Relaxed crystal structures

Mg2CrF6 (P2/m), relaxed in r2SCAN+U:
{"group": "P2/m", "cell": {"a": 6.455, "b": 3.072, "c": 6.444, "beta": 113.22}, "sites": [["Mg", "1a", 0, 0, 0], ["Mg", "1e", 0.5, 0.5, 0], ["Cr", "1f", 0, 0.5, 0.5], ["F", "2m", 0.3128, 0, 0.0352], ["F", "2n", 0.0547, 0.5, 0.2184], ["F", "2n", 0.3131, 0.5, 0.6785]]}

CrOF2 (Cc), relaxed in r2SCAN+U:
{"group": "Cc", "cell": {"a": 8.409, "b": 4.773, "c": 5.101, "beta": 121.88}, "sites": [["Cr", "4a", 0.995, 0.2235, 0.985], ["O", "4a", 0.9296, 0.9342, 0.7263], ["F", "4a", 0.2493, 0.888, 0.7325], ["F", "4a", 0.564, 0.9359, 0.7318]]}

AgCrF5 (Pmmm), relaxed in r2SCAN+U:
{"group": "Pmmm", "cell": {"a": 3.933, "b": 3.815, "c": 6.506}, "sites": [["Cr", "1a", 0, 0, 0], ["Ag", "1g", 0, 0.5, 0.5], ["F", "1b", 0.5, 0, 0], ["F", "1e", 0, 0.5, 0], ["F", "2q", 0, 0, 0.2897], ["F", "1h", 0.5, 0.5, 0.5]]}

AgCrF5 (P2/m), relaxed in r2SCAN+U:
{"group": "P2/m", "cell": {"a": 3.82, "b": 3.942, "c": 6.566, "beta": 94.28}, "sites": [["Cr", "1a", 0, 0, 0], ["Ag", "1g", 0.5, 0, 0.5], ["F", "1b", 0, 0.5, 0], ["F", "1d", 0.5, 0, 0], ["F", "2m", 0.0314, 0, 0.2881], ["F", "1h", 0.5, 0.5, 0.5]]}
